Relaxed point defects in NHf2Lu2 (P-3m1)

Each is one defect in a periodic cell, named by the atoms that it adds and removes. Nearby atoms may have rearranged, and its site needn't be the most stable one. Unless it was free, the lattice is the bulk crystal's, which may come from another functional.

One interstitial He atom (HeHf24Lu24N12, net moment 11.3 μB), relaxed in r2SCAN with the lattice free:
61
Lattice="0 0 10.8616 9.8599 5.6926 0 -9.8599 5.6926 0" pbc="T T T"
Hf -3.3 1.905 1.234
Hf 0 1.922 1.214
Hf 3.3 1.905 1.234
Hf -8.196 4.732 1.214
Hf -4.934 4.745 1.236
Hf -1.643 4.74 1.236
Hf 1.643 4.74 1.236
Hf 4.934 4.745 1.236
Hf 8.196 4.732 1.214
Hf -3.284 7.592 1.236
Hf 0 7.574 1.234
Hf 3.284 7.592 1.236
He 0 0 3.837
Lu -1.749 1.01 3.975
Lu 1.749 1.01 3.975
Lu -6.598 3.81 3.96
Lu -3.318 3.811 3.965
Lu 0 3.766 3.96
Lu 3.318 3.811 3.965
Lu 6.598 3.81 3.96
Lu -1.642 6.606 3.965
Lu 1.642 6.606 3.965
Lu -4.9 6.661 3.965
Lu 4.9 6.661 3.965
Lu 0 9.366 3.975
Lu -3.29 1.899 6.859
Lu 0 1.91 6.855
Lu 3.29 1.899 6.859
Lu -8.206 4.738 6.855
Lu -4.931 4.743 6.851
Lu -1.643 4.743 6.851
Lu 1.643 4.743 6.851
Lu 4.931 4.743 6.851
Lu 8.206 4.738 6.855
Lu -3.287 7.591 6.851
Lu 0 7.586 6.859
Lu 3.287 7.591 6.851
Hf -1.646 0.951 9.586
Hf 1.646 0.951 9.586
Hf -6.568 3.792 9.581
Hf -3.286 3.797 9.591
Hf 0 3.802 9.581
Hf 3.286 3.797 9.591
Hf 6.568 3.792 9.581
Hf -4.929 6.64 9.591
Hf -1.645 6.641 9.591
Hf 1.645 6.641 9.591
Hf 4.929 6.64 9.591
Hf 0 9.484 9.586
N -4.934 2.848 10.84
N -1.644 2.846 10.841
N 1.644 2.846 10.841
N 4.934 2.848 10.84
N -6.573 5.694 10.841
N -3.287 5.693 10.838
N 0 5.688 10.84
N 3.287 5.693 10.838
N 6.573 5.694 10.841
N -1.643 8.539 10.841
N 1.643 8.539 10.841
N 0 0 10.853
